Relaxed crystal structures

LuTa2N2 (R-3m), relaxed in r2SCAN:
{"group": "R-3m", "cell": {"a": 3.122, "c": 23.238}, "sites": [["Lu", "3a", 0, 0, 0], ["Ta", "6c", 0, 0, 0.218], ["N", "6c", 0, 0, 0.3953]]}

Lu2Ta3N4 (P63/mmc), relaxed in r2SCAN:
{"group": "P6_3/mmc", "cell": {"a": 3.125, "c": 26.393}, "sites": [["Ta", "2b", 0, 0, 0.25], ["Ta", "4f", "1/3", "2/3", 0.0453], ["Lu", "4f", "1/3", "2/3", 0.6466], ["N", "4e", 0, 0, 0.0925], ["N", "4f", "1/3", "2/3", 0.2003]]}

LuTa2N2 (P-3m1), relaxed in r2SCAN:
{"group": "P-3m1", "cell": {"a": 3.092, "c": 7.904}, "sites": [["Lu", "1a", 0, 0, 0], ["Ta", "2d", "1/3", "2/3", 0.6553], ["N", "2d", "1/3", "2/3", 0.1808]]}

CaTa2N2 (P-3m1), no spin, relaxed in r2SCAN:
{"group": "P-3m1", "cell": {"a": 3.124, "c": 7.986}, "sites": [["Ca", "1a", 0, 0, 0], ["Ta", "2d", "1/3", "2/3", 0.6554], ["N", "2d", "1/3", "2/3", 0.2023]]}

Lu2Ta3N4 (P63/mmc), relaxed in r2SCAN:
{"group": "P6_3/mmc", "cell": {"a": 3.103, "c": 27.151}, "sites": [["Ta", "2b", 0, 0, 0.25], ["Ta", "4f", "1/3", "2/3", 0.5441], ["Lu", "4f", "1/3", "2/3", 0.6499], ["N", "4e", 0, 0, 0.0932], ["N", "4f", "1/3", "2/3", 0.2015]]}

Lu2Ta3N4 (I4/mmm), relaxed in r2SCAN:
{"group": "I4/mmm", "cell": {"a": 3.193, "c": 22.163}, "sites": [["Ta", "2a", 0, 0, 0], ["Ta", "4e", 0, 0, 0.4119], ["Lu", "4e", 0, 0, 0.1958], ["N", "4e", 0, 0, 0.0968], ["N", "4e", 0, 0, 0.3068]]}
